Relaxed crystal structures

Ti3TaC2N2 (R-3m), relaxed in r2SCAN+rVV10:
{"group": "R-3m", "cell": {"a": 3.051, "c": 29.836}, "sites": [["Ti", "3a", 0, 0, 0], ["Ti", "6c", 0, 0, 0.2513], ["Ta", "3b", 0, 0, 0.5], ["C", "6c", 0, 0, 0.1227], ["N", "6c", 0, 0, 0.3734]]}

Ti2CF2 (P-3m1), relaxed in PBEsol:
{"group": "P-3m1", "cell": {"a": 3.018, "c": 7.58}, "sites": [["C", "1a", 0, 0, 0], ["Ti", "2d", "1/3", "2/3", 0.1494], ["F", "2d", "2/3", "1/3", 0.3124]]}

TiNbCCl2 (P3m1), relaxed in PBEsol:
{"group": "P3m1", "cell": {"a": 3.245, "c": 9.024}, "sites": [["C", "1a", 0, 0, 0], ["Ti", "1b", "1/3", "2/3", 0.1135], ["Cl", "1c", "2/3", "1/3", 0.2965], ["Nb", "1c", "2/3", "1/3", 0.8764], ["Cl", "1b", "1/3", "2/3", 0.6802]]}

NaTi2CO2 (P-3m1), relaxed in r2SCAN+rVV10:
{"group": "P-3m1", "cell": {"a": 3.005, "c": 7.886}, "sites": [["C", "1a", 0, 0, 0], ["Ti", "2d", "1/3", "2/3", 0.1543], ["O", "2d", "2/3", "1/3", 0.3012], ["Na", "1b", 0, 0, 0.5]]}

ZrTi3C2F4 (Pm), relaxed in r2SCAN+rVV10:
{"group": "Pm", "cell": {"a": 5.388, "b": 3.108, "c": 6.919, "beta": 90.19}, "sites": [["C", "1a", 0.995, 0, 0], ["C", "1b", 0.5029, 0.5, 0.9989], ["Zr", "1a", 0.3337, 0, 0.1878], ["Ti", "1b", 0.8319, 0.5, 0.1618], ["Ti", "1a", 0.6644, 0, 0.839], ["Ti", "1b", 0.165, 0.5, 0.8413], ["F", "1a", 0.6912, 0, 0.3517], ["F", "1b", 0.138, 0.5, 0.3629], ["F", "1a", 0.3302, 0, 0.6612], ["F", "1b", 0.8311, 0.5, 0.6665]]}

Ti4CNF4 (P2/m), relaxed in PBEsol:
{"group": "P2/m", "cell": {"a": 5.222, "b": 3.015, "c": 7.518, "beta": 89.97}, "sites": [["C", "1a", 0, 0, 0], ["N", "1e", 0.5, 0.5, 0], ["Ti", "2m", 0.3285, 0, 0.1445], ["Ti", "2n", 0.8392, 0.5, 0.1487], ["F", "2m", 0.661, 0, 0.3092], ["F", "2n", 0.1717, 0.5, 0.312]]}
